Relaxed point defects in Ba11W4O23 (P1)

Each is one defect in a periodic cell, named by the atoms that it adds and removes. Nearby atoms may have rearranged, and its site needn't be the most stable one. Unless it was free, the lattice is the bulk crystal's, which may come from another functional.

One O vacancy (Ba22O45W8, charge +2), loosely relaxed in r2SCAN:
75
Lattice="-5.9515 -3.6089 -9.8201 -0.0058 -7.1803 9.9291 -12.2808 -0.1284 0.208" pbc="T T T"
Ba -17.936 -3.717 -9.123
Ba -9.021 -4.46 -7.17
O -7.071 -2.793 -7.165
Ba -15.006 -4.859 -7.073
O -12.036 -4.817 -6.811
O -4.402 -2.534 -6.752
O -5.496 -5.001 -6.694
W -5.87 -3.336 -5.771
W -12.085 -3.264 -5.655
O -7.361 -4.2 -4.838
O -13.466 -4.074 -4.628
Ba -12.547 -6.473 -4.544
O -10.787 -4.062 -4.425
Ba -9.002 -1.774 -4.397
O -4.705 -3.818 -4.31
Ba -15.134 -2.102 -4.283
Ba -17.282 -6.54 -4.215
Ba -8.946 -5.725 -3.529
O -6.833 -7.354 -2.427
Ba -6.04 -2.781 -2.181
Ba -14.878 -9.017 -2.113
Ba -11.853 -3.057 -2.069
O -13.481 -6.603 -2.027
O -8.906 -3.049 -1.881
O -14.442 -2.821 -1.824
O -16.593 -6.931 -1.622
O -11.778 -8.593 -1.415
O -10.424 -6.317 -1.327
Ba -9.056 -8.714 -1.219
W -5.964 -6.839 -0.874
W -2.85 -1.314 -0.876
W -12.143 -6.813 -0.818
W -8.994 -1.413 -0.817
Ba -15.163 -4.92 -0.59
O -5.873 -5.043 -0.532
O -12.406 -5.05 -0.17
O -4.199 -2.526 -0.23
O -7.575 -6.993 0.111
O -9.549 -10.716 0.338
O -5.195 -8.033 0.315
O -10.355 -2.231 0.297
O -15.007 -10.562 0.353
Ba -8.97 -4.674 0.434
O -7.624 -2.135 0.357
O -1.666 -1.861 0.535
Ba -12.181 -10.46 0.636
O -12.715 -7.542 0.787
Ba -5.548 -3.482 1.715
Ba -15.207 -8.166 1.898
O -2.971 -5.043 2.012
Ba -12.583 -3.744 2.05
Ba -6.626 -7.426 2.665
O -10.302 -4.863 2.69
O -7.547 -4.817 2.782
O -13.402 -9.614 3.116
Ba -11.504 -7.231 3.145
O -10.656 -9.662 3.281
O -8.957 -6.998 3.689
O -4.012 -6.62 3.858
W -3.019 -5.061 3.932
O -3.794 -3.361 3.897
W -8.969 -5.123 4.058
O -13.465 -5.348 4.238
O -9.03 -3.238 4.488
O -6.27 -8.853 5.083
O -12.182 -8.812 5.39
O -10.368 -5.464 5.4
O -7.642 -5.326 5.437
O -3.218 -5.018 5.824
Ba -5.54 -6.556 6.192
Ba -12.482 -6.482 6.615
O -4.034 -7.992 7.614
O -10.372 -7.857 7.946
O -7.626 -7.8 7.981
O -1.486 -7.247 8.43

One Ba vacancy (Ba21O46W8, charge -2), loosely relaxed in r2SCAN:
75
Lattice="-5.9515 -3.6089 -9.8201 -0.0058 -7.1803 9.9291 -12.2808 -0.1284 0.208" pbc="T T T"
Ba -17.899 -3.723 -9.303
O -6.921 -2.803 -7.285
Ba -9.033 -4.348 -7.206
Ba -14.953 -4.902 -7.02
O -12.014 -4.759 -6.897
O -4.296 -2.59 -6.652
O -17.735 -5.168 -6.444
W -5.83 -3.351 -5.767
W -12.058 -3.223 -5.676
O -14.886 -6.841 -5.256
O -7.414 -4.103 -4.941
O -13.446 -4.112 -4.693
O -10.71 -4.036 -4.539
Ba -12.435 -6.456 -4.29
O -4.747 -3.876 -4.273
Ba -17.341 -6.757 -4.242
Ba -14.987 -2.054 -4.235
Ba -8.899 -5.679 -3.589
O -6.907 -7.076 -2.437
O -4.039 -0.959 -2.361
Ba -11.78 -3.222 -2.085
Ba -6.004 -2.834 -2.144
Ba -14.828 -8.98 -2.018
O -13.5 -6.591 -1.965
O -10.289 -0.912 -1.978
O -10.786 -6.052 -1.935
O -8.796 -3.186 -1.818
O -14.346 -2.853 -1.784
O -16.608 -6.947 -1.674
O -11.803 -8.611 -1.475
Ba -9.078 -8.656 -1.228
W -5.948 -6.805 -0.895
W -2.83 -1.314 -0.898
W -8.958 -1.519 -0.784
W -12.062 -6.851 -0.695
Ba -15.081 -5.013 -0.543
O -5.773 -5.058 -0.443
O -4.144 -2.599 -0.222
O -12.372 -5.044 -0.048
O -7.531 -7.022 0.132
O -9.662 -10.75 0.276
O -5.184 -8.07 0.255
O -10.325 -2.333 0.346
O -15.049 -10.654 0.359
O -7.561 -2.159 0.392
O -10.652 -7.175 0.534
Ba -9.197 -4.89 0.474
O -13.306 -7.573 0.579
O -1.661 -1.788 0.566
Ba -12.243 -10.311 0.667
Ba -5.592 -3.43 1.738
Ba -15.323 -8.142 1.993
O -3.1 -5.109 2.048
Ba -12.631 -3.673 2.061
Ba -6.656 -7.414 2.677
O -7.618 -4.855 2.697
O -10.377 -4.75 2.859
O -13.423 -9.564 3.118
Ba -11.58 -7.161 3.093
O -10.683 -9.586 3.191
O -8.978 -6.991 3.684
O -3.726 -3.238 3.768
O -3.904 -6.637 3.987
W -3.038 -4.968 3.963
W -8.943 -5.099 4.127
O -1.231 -4.951 4.076
O -6.272 -8.848 5.039
O -12.133 -8.902 5.389
O -7.512 -5.334 5.39
O -10.197 -5.471 5.498
Ba -9.092 -8.836 5.593
O -3.485 -4.794 5.793
Ba -5.501 -6.599 6.234
O -7.598 -7.857 8.001
O -1.588 -7.209 8.447

One W vacancy (Ba22O46W7, charge -6), loosely relaxed in r2SCAN:
75
Lattice="-5.9515 -3.6089 -9.8201 -0.0058 -7.1803 9.9291 -12.2808 -0.1284 0.208" pbc="T T T"
O -9.721 -3.588 -9.54
Ba -17.974 -3.808 -9.005
Ba -14.978 -4.802 -7.05
Ba -9.279 -4.446 -7.057
O -7.112 -2.939 -7.082
O -12.184 -4.503 -6.912
O -4.422 -2.585 -6.59
O -17.666 -5.15 -6.402
W -12.182 -3.037 -5.711
W -5.914 -3.417 -5.647
O -14.848 -6.762 -5.358
O -7.34 -4.371 -4.805
O -13.574 -3.918 -4.707
Ba -12.355 -6.278 -4.527
O -10.871 -3.772 -4.517
Ba -2.897 -1.831 -4.414
Ba -9.074 -1.726 -4.312
Ba -8.572 -6.82 -4.151
Ba -17.164 -6.592 -4.167
O -4.741 -3.788 -4.14
O -6.679 -7.434 -2.329
O -4.149 -0.969 -2.202
Ba -14.527 -8.914 -2.072
O -13.303 -6.502 -2.119
O -10.557 -6.293 -2.098
Ba -11.753 -3.213 -2.08
Ba -6.085 -2.788 -2.009
O -8.909 -3.035 -1.826
O -14.315 -2.724 -1.773
O -11.69 -8.674 -1.553
O -16.429 -7.185 -1.431
Ba -9.042 -8.705 -1.057
W -11.907 -6.857 -0.848
W -5.856 -6.896 -0.809
Ba -14.998 -5.035 -0.764
W -9.059 -1.402 -0.784
W -2.91 -1.358 -0.771
O -5.61 -5.092 -0.643
O -12.149 -5.054 -0.168
O -4.12 -2.679 -0.144
O -7.503 -6.796 0.107
O -13.197 -7.67 0.347
O -10.445 -2.253 0.287
O -15.161 -10.567 0.361
O -5.35 -8.189 0.417
Ba -9.187 -4.76 0.428
O -7.719 -2.065 0.398
O -10.566 -7.13 0.509
Ba -12.309 -10.286 0.607
O -1.775 -1.796 0.73
O -2.596 -5.229 1.443
Ba -15.378 -7.857 1.996
Ba -4.969 -4.353 2.036
Ba -12.853 -3.829 2.218
Ba -6.894 -7.565 2.642
O -7.663 -4.917 2.643
O -10.337 -4.72 2.827
Ba -11.629 -7.042 2.868
O -13.479 -9.328 3.06
O -10.729 -9.418 3.252
O -4.768 -6.573 3.378
O -9.115 -6.951 3.81
O -4.235 -2.96 3.888
W -8.907 -5.052 4.088
O -12.941 -4.577 4.627
O -6.406 -8.929 5.173
O -7.427 -5.222 5.312
O -12.385 -8.641 5.358
O -10.099 -5.343 5.609
Ba -5.249 -6.481 5.911
O -2.888 -5.713 6.277
Ba -12.612 -6.356 6.532
O -10.414 -7.953 7.894
O -7.67 -7.79 8.034
O -1.54 -7.231 8.643

One W vacancy (Ba22O46W7, charge -5, atomic moments summing to 0.9 μB), loosely relaxed in r2SCAN:
75
Lattice="-5.9515 -3.6089 -9.8201 -0.0058 -7.1803 9.9291 -12.2808 -0.1284 0.208" pbc="T T T"
Ba -17.951 -3.808 -9.008
Ba -9.263 -4.457 -7.084
O -7.095 -2.938 -7.076
Ba -14.966 -4.825 -7.046
O -12.156 -4.539 -6.909
O -4.398 -2.604 -6.597
O -17.7 -5.168 -6.376
W -5.886 -3.4 -5.653
W -12.154 -3.073 -5.705
O -14.892 -6.771 -5.316
O -7.335 -4.318 -4.766
O -13.554 -3.95 -4.712
Ba -12.367 -6.31 -4.531
O -10.847 -3.827 -4.513
Ba -2.84 -1.848 -4.427
Ba -9.049 -1.763 -4.311
Ba -17.222 -6.603 -4.177
O -4.721 -3.806 -4.144
Ba -8.634 -6.526 -3.995
O -6.704 -7.448 -2.341
O -4.09 -0.88 -2.242
Ba -14.532 -8.912 -2.052
O -13.3 -6.482 -2.113
O -10.556 -6.263 -2.078
Ba -11.736 -3.251 -2.079
Ba -6.065 -2.757 -2.03
O -8.907 -3.056 -1.814
O -14.299 -2.697 -1.788
O -11.685 -8.659 -1.591
O -16.462 -7.153 -1.494
Ba -9.056 -8.692 -1.124
W -11.924 -6.863 -0.834
W -5.87 -6.891 -0.827
Ba -15.024 -5.006 -0.804
W -9.045 -1.414 -0.78
W -2.881 -1.326 -0.792
O -5.63 -5.089 -0.637
O -4.119 -2.619 -0.173
O -12.149 -5.075 -0.119
O -7.528 -6.809 0.077
O -13.202 -7.69 0.337
O -10.42 -2.256 0.31
O -9.673 -10.729 0.377
O -15.146 -10.573 0.353
O -5.334 -8.164 0.399
Ba -9.239 -4.769 0.446
O -7.69 -2.057 0.384
O -10.563 -7.179 0.499
Ba -12.281 -10.311 0.604
O -1.741 -1.799 0.694
O -2.653 -5.226 1.415
Ba -15.374 -7.86 2.017
Ba -4.986 -4.3 2.067
Ba -12.938 -3.864 2.242
Ba -6.955 -7.562 2.608
O -7.728 -4.894 2.663
Ba -11.629 -7.112 2.86
O -10.421 -4.733 2.889
O -13.442 -9.343 3.071
O -10.696 -9.454 3.268
O -4.832 -6.56 3.321
O -9.146 -6.948 3.835
O -4.177 -2.972 3.946
W -8.954 -5.057 4.113
O -0.837 -4.562 4.522
O -6.356 -8.905 5.161
O -7.463 -5.248 5.323
O -12.338 -8.681 5.387
O -10.15 -5.335 5.642
Ba -5.248 -6.459 5.833
O -2.742 -5.691 6.08
Ba -12.464 -6.423 6.633
O -10.42 -7.965 7.907
O -7.681 -7.8 8.009
O -1.515 -7.186 8.627

One interstitial O atom (Ba22O47W8, charge -2), loosely relaxed in r2SCAN:
77
Lattice="-5.9515 -3.6089 -9.8201 -0.0058 -7.1803 9.9291 -12.2808 -0.1284 0.208" pbc="T T T"
Ba -17.867 -3.685 -9.199
Ba -9.011 -4.447 -7.164
O -6.974 -2.764 -7.231
Ba -14.914 -4.86 -7.029
O -11.947 -4.82 -6.849
O -17.646 -5.017 -6.475
W -5.834 -3.25 -5.755
W -11.988 -3.262 -5.686
O -14.938 -6.808 -5.244
O -7.34 -4.108 -4.889
O -13.365 -4.094 -4.643
O -10.633 -4.056 -4.545
Ba -12.407 -6.489 -4.366
Ba -9.056 -1.696 -4.32
Ba -17.283 -6.483 -4.201
O -4.724 -3.726 -4.244
Ba -14.976 -2.099 -4.238
Ba -8.779 -5.889 -3.697
O -6.771 -7.35 -2.367
O -4.03 -0.915 -2.327
Ba -11.717 -3.296 -2.101
Ba -6.007 -2.773 -2.092
Ba -14.753 -8.908 -1.954
O -13.449 -6.497 -2
O -10.725 -6.134 -2.01
O -8.856 -3.103 -1.81
O -14.31 -2.807 -1.751
O -16.536 -6.907 -1.599
O -11.803 -8.621 -1.508
Ba -9.097 -8.602 -1.14
W -2.82 -1.288 -0.871
W -12.034 -6.839 -0.756
W -5.883 -6.803 -0.838
W -8.982 -1.463 -0.764
Ba -15.01 -4.972 -0.499
O -5.71 -5.015 -0.484
O -4.107 -2.536 -0.154
O -12.268 -5.052 -0.05
O -7.522 -6.861 0.114
O -9.585 -10.699 0.309
O -15.042 -10.621 0.405
O -5.174 -8 0.37
O -10.339 -2.282 0.37
O -7.587 -2.131 0.409
O -13.297 -7.604 0.489
O -10.624 -7.17 0.498
Ba -9.235 -4.814 0.498
Ba -12.217 -10.373 0.62
O -1.611 -1.71 0.559
Ba -5.517 -3.592 1.847
Ba -15.242 -7.98 2.13
O -2.648 -4.927 2.062
Ba -12.603 -3.603 2.111
Ba -6.755 -7.351 2.684
O -7.725 -4.793 2.755
Ba -11.603 -7.235 2.898
O -10.448 -4.792 2.899
O -13.333 -9.651 3.083
O -10.609 -9.617 3.207
O -4.32 -9.608 3.31
O -4.565 -5.992 3.604
O -9.065 -6.957 3.779
W -2.938 -5.019 3.972
O -3.889 -3.325 3.952
W -9.029 -5.078 4.173
O -14.208 -6.817 4.292
O -1.273 -4.076 4.334
O -6.324 -8.771 5.06
O -12.056 -8.885 5.404
O -7.626 -5.337 5.463
O -10.343 -5.379 5.586
O -3.22 -5.112 5.889
Ba -5.46 -6.521 6.147
Ba -12.669 -6.387 6.406
O -10.361 -7.97 7.997
O -7.618 -7.818 8.037
O -1.532 -7.155 8.4

One interstitial Ba atom (Ba23O46W8, charge +2), loosely relaxed in r2SCAN:
77
Lattice="-5.9515 -3.6089 -9.8201 -0.0058 -7.1803 9.9291 -12.2808 -0.1284 0.208" pbc="T T T"
Ba -17.882 -3.666 -9.043
Ba -14.875 -4.767 -7.033
Ba -9.079 -4.514 -7.038
O -7.017 -2.671 -7.029
O -11.978 -4.718 -6.853
O -4.382 -2.471 -6.633
O -17.652 -5.084 -6.371
W -5.813 -3.328 -5.651
W -12.013 -3.167 -5.686
O -7.326 -4.172 -4.847
O -13.325 -3.998 -4.613
O -10.61 -3.932 -4.589
Ba -12.264 -6.421 -4.334
Ba -9.003 -1.706 -4.309
Ba -16.947 -6.515 -4.166
O -4.649 -3.79 -4.188
Ba -15.038 -2.057 -4.214
Ba -8.672 -5.637 -3.318
O -6.444 -7.374 -2.548
Ba -11.767 -3.241 -2.075
Ba -5.962 -2.735 -2.053
Ba -14.571 -8.909 -1.998
O -13.488 -6.435 -1.988
O -10.806 -5.969 -1.959
O -8.824 -3.056 -1.813
O -14.323 -2.759 -1.661
Ba -9.141 -8.695 -1.584
O -11.833 -8.527 -1.514
O -16.443 -7.29 -1.011
W -5.982 -6.814 -0.829
W -8.976 -1.406 -0.772
W -2.747 -1.252 -0.776
W -12.079 -6.753 -0.734
O -5.681 -5.034 -0.58
O -7.852 -6.667 -0.534
Ba -15.071 -4.985 -0.433
O -4.101 -2.409 -0.059
O -12.315 -5.003 0.039
O -10.358 -2.194 0.317
O -9.477 -10.554 0.386
O -15.067 -10.54 0.363
Ba -9.344 -4.713 0.424
O -7.611 -2.057 0.432
O -13.3 -7.529 0.525
O -10.658 -7.173 0.506
Ba -12.162 -10.303 0.667
O -5.861 -7.917 0.668
O -1.587 -1.683 0.681
Ba -8.685 -8.349 1.581
Ba -5.739 -3.443 1.725
Ba -15.375 -8.163 1.792
O -2.857 -5.246 2.096
Ba -12.616 -3.611 2.186
O -7.694 -5.091 2.465
Ba -11.81 -7.121 2.947
O -10.39 -4.785 2.904
O -13.396 -9.533 3.117
O -10.654 -9.519 3.099
Ba -6.155 -7.196 3.23
O -3.759 -3.362 3.664
O -8.983 -7.044 3.752
W -8.868 -5.122 4.017
W -2.946 -5.008 3.982
O -3.691 -6.716 4.107
O -1.141 -4.948 4.255
O -8.726 -3.244 4.378
O -7.287 -5.342 5.111
O -6.209 -8.858 5.272
O -12.072 -8.737 5.338
O -10.02 -5.38 5.565
O -3.508 -4.73 5.772
Ba -5.548 -6.593 6.406
Ba -12.17 -6.509 6.694
O -3.924 -7.962 7.701
O -10.3 -7.914 7.918
O -7.563 -7.777 8.059
O -1.428 -7.126 8.497

One interstitial W atom (Ba22O46W9, charge +6), loosely relaxed in r2SCAN:
77
Lattice="-5.9515 -3.6089 -9.8201 -0.0058 -7.1803 9.9291 -12.2808 -0.1284 0.208" pbc="T T T"
Ba -5.674 -3.466 -9.287
Ba -15.003 -5.035 -7.14
Ba -9.024 -4.577 -7.137
O -11.806 -4.616 -6.964
O -5.671 -4.907 -6.665
O -4.539 -2.566 -6.724
W -12.13 -3.316 -5.632
W -5.771 -3.382 -5.534
O -14.867 -6.961 -5.137
O -7.491 -3.921 -5.02
O -13.397 -4.198 -4.703
O -10.632 -3.92 -4.632
Ba -12.283 -6.672 -4.393
Ba -15.062 -2.087 -4.316
Ba -17.333 -6.79 -4.203
O -4.718 -3.941 -4.177
Ba -8.812 -5.622 -3.58
O -6.905 -7.338 -2.414
Ba -14.747 -9.024 -2.054
O -13.434 -6.495 -1.999
Ba -11.631 -3.339 -2.024
Ba -6.103 -2.78 -1.986
O -8.893 -3.091 -1.867
O -10.615 -6.193 -1.8
O -14.316 -2.982 -1.798
Ba -9.116 -8.671 -1.556
O -16.677 -7.067 -1.641
O -11.825 -8.613 -1.511
W -2.657 -1.491 -1.002
W -12.11 -6.867 -0.81
W -6.025 -6.913 -0.828
W -9.031 -1.468 -0.772
Ba -15.194 -5.169 -0.469
O -5.934 -5.137 -0.444
O -4.088 -2.358 -0.11
O -12.182 -5.172 0.049
O -7.607 -7.285 0.187
O -10.391 -2.284 0.32
O -15.06 -10.635 0.396
O -5.148 -8.001 0.377
Ba -9.156 -4.943 0.425
O -7.629 -2.149 0.38
Ba -12.24 -10.37 0.579
O -13.127 -7.619 0.584
O -1.651 -1.67 0.57
O -9.478 -10.024 0.662
O -10.376 -7.496 0.753
Ba -5.627 -3.42 1.685
W -9.257 -8.584 1.839
Ba -15.231 -8.237 1.936
Ba -12.645 -3.624 2.024
O -2.905 -5.237 2.081
O -7.623 -9.322 2.368
O -7.63 -4.763 2.685
Ba -6.286 -7.179 2.824
O -10.38 -4.687 2.821
O -10.43 -9.305 3.045
O -8.971 -7.067 3.048
Ba -11.911 -6.984 3.03
O -13.316 -9.602 3.094
O -3.77 -3.333 3.643
W -8.949 -5.055 4.007
W -2.982 -5.01 3.97
O -3.598 -6.774 4.104
O -1.191 -4.851 4.296
O -6.216 -8.848 5.055
O -7.586 -5.679 5.188
O -12.128 -8.844 5.3
O -10.228 -5.791 5.259
Ba -9.008 -8.711 5.552
O -3.708 -4.719 5.696
Ba -5.521 -6.649 6.273
Ba -12.277 -6.633 6.692
O -3.955 -8.01 7.723
O -10.377 -7.915 7.955
O -7.637 -7.83 8.02
O -1.524 -7.252 8.423

O in place of one Ba atom (Ba21O47W8, charge +2), loosely relaxed in r2SCAN:
76
Lattice="-5.9515 -3.6089 -9.8201 -0.0058 -7.1803 9.9291 -12.2808 -0.1284 0.208" pbc="T T T"
Ba -17.949 -3.677 -9.356
Ba -8.92 -4.351 -7.298
O -6.906 -2.786 -7.25
Ba -15.183 -5.179 -7.049
O -12.317 -4.77 -6.988
O -17.793 -5.244 -6.51
O -16.488 -2.893 -6.547
W -12.087 -3.397 -5.818
W -5.756 -3.438 -5.808
O -7.343 -4.127 -4.93
O -10.724 -3.819 -4.588
O -13.282 -3.989 -4.489
Ba -8.741 -1.807 -4.518
O -4.679 -3.987 -4.34
Ba -17.518 -6.822 -4.232
Ba -12.55 -6.568 -4.171
Ba -15.134 -2.083 -4.225
Ba -8.98 -5.674 -3.688
O -6.991 -6.987 -2.397
Ba -5.916 -2.909 -2.209
O -10.859 -5.996 -1.963
Ba -11.884 -3.321 -2.002
O -9.05 -3.048 -1.998
Ba -14.853 -8.933 -1.87
O -13.553 -6.58 -1.892
O -14.502 -2.89 -1.813
O -16.672 -6.92 -1.722
O -11.799 -8.596 -1.614
Ba -9.011 -8.653 -1.368
W -5.959 -6.767 -0.884
W -2.836 -1.292 -0.94
W -8.87 -1.605 -0.766
W -12.06 -6.907 -0.712
Ba -15.155 -5.022 -0.539
O -5.787 -5.023 -0.428
O -4.23 -2.481 -0.171
O -12.376 -5.161 0.061
O -7.517 -7.039 0.174
O -10.375 -2.32 0.205
O -15.04 -10.75 0.298
O -9.515 -10.657 0.271
O -5.114 -7.994 0.274
O -7.589 -2.329 0.293
Ba -12.055 -10.376 0.379
O -10.588 -7.244 0.433
Ba -9.265 -4.99 0.356
O -1.644 -1.804 0.482
O -13.2 -7.8 0.573
Ba -5.484 -3.495 1.714
Ba -15.253 -8.187 2.033
O -3.085 -5.112 2.025
Ba -12.783 -3.724 2.089
Ba -6.573 -7.472 2.596
O -7.626 -4.786 2.694
Ba -11.586 -7.197 2.882
O -10.411 -4.761 2.913
O -10.756 -9.645 3.154
O -9.039 -6.987 3.642
O -13.261 -9.177 3.725
O -3.696 -3.199 3.685
W -3.07 -4.971 3.946
O -3.907 -6.65 3.957
W -8.87 -5.15 3.971
O -1.282 -4.968 4.135
O -9.075 -3.408 4.723
O -6.066 -8.909 5.007
O -7.72 -5.48 5.427
O -10.419 -5.682 5.738
O -3.654 -4.717 5.722
O -11.44 -6.647 5.875
Ba -5.537 -6.582 6.141
O -10.959 -7.922 6.6
O -4.167 -8.07 7.624
O -7.709 -7.922 7.917
O -10.62 -7.656 7.979
O -1.597 -7.287 8.278

O in place of one Ba atom (Ba21O47W8, charge +4), loosely relaxed in r2SCAN:
76
Lattice="-5.9515 -3.6089 -9.8201 -0.0058 -7.1803 9.9291 -12.2808 -0.1284 0.208" pbc="T T T"
Ba -17.925 -3.706 -9.264
Ba -8.92 -4.325 -7.334
O -6.921 -2.789 -7.317
O -12.053 -4.633 -7.174
Ba -15.138 -5.06 -6.911
O -4.287 -2.657 -6.767
O -5.519 -5.065 -6.72
W -12.066 -3.392 -5.849
W -5.825 -3.387 -5.825
O -14.947 -7.003 -5.069
O -7.422 -4.045 -4.974
O -13.472 -4.164 -4.854
O -4.719 -3.946 -4.377
O -10.932 -3.846 -4.418
Ba -17.447 -6.773 -4.259
Ba -15.129 -2.078 -4.318
Ba -12.489 -6.564 -4.135
Ba -8.965 -5.629 -3.719
O -6.909 -6.908 -2.457
Ba -5.957 -2.922 -2.291
O -13.462 -6.497 -1.861
O -10.758 -6.03 -1.878
Ba -11.844 -3.52 -1.86
O -9.018 -3.065 -1.934
O -14.426 -2.847 -1.914
Ba -14.811 -8.893 -1.764
O -16.586 -6.897 -1.778
O -11.787 -8.603 -1.707
Ba -8.933 -8.586 -1.513
W -2.831 -1.368 -1.005
W -5.88 -6.732 -0.934
W -11.994 -6.983 -0.696
W -8.81 -1.691 -0.625
Ba -15.087 -5.025 -0.538
O -5.646 -4.996 -0.46
O -4.254 -2.32 -0.197
O -9.244 -10.571 0.147
O -7.452 -6.967 0.101
O -5.069 -8.008 0.186
O -12.265 -5.295 0.221
O -10.409 -2.342 0.173
O -15.076 -10.813 0.325
Ba -11.914 -10.41 0.261
O -10.531 -7.423 0.416
Ba -9.254 -5.065 0.389
O -7.573 -2.423 0.434
O -1.646 -1.933 0.386
O -13.186 -7.937 0.484
Ba -5.416 -3.508 1.719
Ba -15.227 -8.149 2.025
O -3.038 -5.108 2.013
Ba -12.754 -3.713 2.137
Ba -6.568 -7.509 2.529
O -7.479 -4.789 2.749
Ba -11.553 -7.208 2.815
O -10.39 -4.75 3.042
O -10.618 -9.563 3.412
O -9.033 -6.93 3.647
O -3.594 -3.148 3.62
O -13.209 -9.152 3.678
W -3.034 -4.937 3.932
O -3.834 -6.638 3.96
W -8.779 -5.102 3.961
O -1.261 -4.909 4.178
O -6.179 -8.873 4.99
Ba -8.9 -8.873 5.512
O -7.897 -5.554 5.555
O -3.731 -4.643 5.661
O -11.895 -6.737 5.785
O -10.823 -6.09 6.005
Ba -5.545 -6.569 6.057
O -11.923 -7.892 7.152
O -4.116 -8.047 7.567
O -10.826 -7.606 7.744
O -7.747 -7.944 8.017
O -1.495 -7.235 8.296

O in place of one Ba atom (Ba21O47W8, charge -2), loosely relaxed in r2SCAN:
76
Lattice="-5.9515 -3.6089 -9.8201 -0.0058 -7.1803 9.9291 -12.2808 -0.1284 0.208" pbc="T T T"
Ba -17.898 -3.681 -9.374
O -6.897 -2.801 -7.311
Ba -8.983 -4.33 -7.218
Ba -14.953 -4.892 -7.042
O -11.988 -4.791 -6.918
O -4.27 -2.589 -6.657
O -17.731 -5.169 -6.455
W -5.801 -3.352 -5.788
W -12.046 -3.222 -5.738
O -14.876 -6.856 -5.285
O -7.416 -4.06 -4.961
O -13.42 -4.091 -4.726
O -10.695 -3.979 -4.579
Ba -12.436 -6.457 -4.297
O -4.737 -3.883 -4.294
Ba -17.357 -6.781 -4.24
Ba -14.933 -2.016 -4.226
Ba -8.91 -5.61 -3.621
O -6.916 -6.893 -2.439
O -4.049 -1 -2.34
Ba -6.049 -2.917 -2.203
Ba -11.812 -3.09 -2.108
Ba -14.834 -9.024 -2.044
O -13.518 -6.614 -1.988
O -10.802 -6.08 -1.968
O -8.778 -3.204 -1.855
O -14.437 -2.993 -1.773
O -16.606 -7.018 -1.689
O -11.837 -8.63 -1.466
Ba -9.078 -8.533 -1.317
W -5.933 -6.79 -0.885
W -2.911 -1.482 -0.884
W -8.92 -1.529 -0.804
W -12.072 -6.847 -0.718
Ba -15.075 -5.143 -0.504
O -5.664 -5.061 -0.418
O -4.201 -2.605 -0.182
O -12.362 -5.028 -0.095
O -9.376 -10.698 0.122
O -7.52 -6.984 0.128
O -14.996 -10.672 0.338
O -5.156 -8.004 0.319
O -10.318 -2.327 0.283
Ba -9.217 -4.886 0.441
O -7.537 -2.205 0.371
O -10.67 -7.176 0.516
O -1.681 -1.846 0.54
Ba -12.194 -10.323 0.631
O -13.323 -7.516 0.582
Ba -5.639 -3.482 1.79
Ba -15.301 -8.13 2.022
Ba -12.615 -3.672 2.049
O -3.045 -5.115 2.088
O -7.632 -4.881 2.646
Ba -6.664 -7.422 2.65
O -10.377 -4.749 2.832
O -13.416 -9.618 3.033
O -10.689 -9.616 3.067
Ba -11.576 -7.171 3.075
O -8.989 -7.004 3.635
O -3.751 -3.221 3.734
W -3.008 -4.928 3.995
O -3.722 -6.664 4.074
W -8.939 -5.108 4.095
O -1.215 -4.788 4.158
O -6.243 -8.838 5.02
O -12.12 -8.858 5.265
O -7.49 -5.36 5.338
O -10.186 -5.497 5.455
Ba -9.069 -8.825 5.552
O -3.584 -4.705 5.781
Ba -5.502 -6.601 6.235
O -10.196 -8.071 7.888
O -7.517 -7.888 8.006
O -1.274 -7.764 8.032
O -0.975 -6.299 8.138

O in place of one Ba atom (Ba21O47W8, charge -4), loosely relaxed in r2SCAN:
76
Lattice="-5.9515 -3.6089 -9.8201 -0.0058 -7.1803 9.9291 -12.2808 -0.1284 0.208" pbc="T T T"
O -6.801 -2.879 -7.489
Ba -8.988 -4.385 -7.352
Ba -15.035 -4.907 -7.086
O -11.876 -4.769 -6.965
O -4.229 -2.61 -6.603
O -17.705 -5.195 -6.375
W -5.857 -3.322 -5.842
W -12.048 -3.252 -5.741
O -7.538 -3.97 -5.1
O -13.487 -4.156 -4.848
O -10.819 -4.043 -4.459
Ba -12.418 -6.49 -4.325
O -4.874 -3.81 -4.278
Ba -17.329 -6.726 -4.152
Ba -15.006 -2.123 -4.169
Ba -8.888 -5.609 -3.624
O -6.686 -5.886 -2.405
O -4.313 -1.275 -2.289
Ba -14.777 -8.955 -2.007
O -13.432 -6.535 -2.019
Ba -11.866 -3.294 -2.05
Ba -6.076 -3.252 -1.971
O -10.371 -0.999 -2.006
O -10.738 -6.128 -1.919
O -6.348 -8.523 -1.841
O -8.889 -3.257 -1.832
O -14.503 -3.111 -1.765
O -16.475 -6.968 -1.661
O -11.837 -8.678 -1.547
Ba -8.985 -8.691 -1.328
W -5.91 -6.933 -0.977
W -2.907 -1.455 -0.975
W -9.007 -1.58 -0.817
W -12.042 -6.926 -0.726
Ba -15.11 -5.195 -0.367
O -5.516 -5.237 -0.094
O -7.589 -6.998 0.016
O -12.283 -5.141 0.022
O -4.092 -2.634 0.015
Ba -17.987 -10.653 0.084
O -9.577 -10.745 0.15
O -15.078 -10.702 0.285
O -10.392 -2.359 0.332
O -13.396 -7.628 0.441
Ba -9.215 -4.96 0.423
O -7.631 -2.243 0.39
O -1.528 -1.714 0.354
O -5.083 -7.943 0.467
O -10.692 -7.339 0.535
Ba -12.213 -10.448 0.557
Ba -5.619 -3.557 1.823
Ba -12.553 -3.553 2.011
Ba -15.281 -8.139 2.085
O -2.869 -5.18 2.187
Ba -6.753 -7.444 2.489
O -7.665 -4.922 2.657
O -13.3 -9.65 2.912
O -10.4 -4.782 2.86
Ba -11.58 -7.207 3.062
O -10.558 -9.613 3.277
O -9.04 -7.015 3.663
O -3.722 -3.278 3.761
W -8.949 -5.125 4.116
W -2.895 -4.939 4.068
O -3.511 -6.71 4.197
O -1.126 -4.664 4.257
O -8.906 -3.254 4.515
O -6.336 -8.767 4.828
O -12.263 -8.899 5.265
O -7.464 -5.382 5.341
O -10.15 -5.478 5.521
Ba -9.068 -8.873 5.562
O -3.533 -4.714 5.84
Ba -5.477 -6.714 6.217
O -7.65 -7.975 7.968
O -1.817 -7.491 7.962
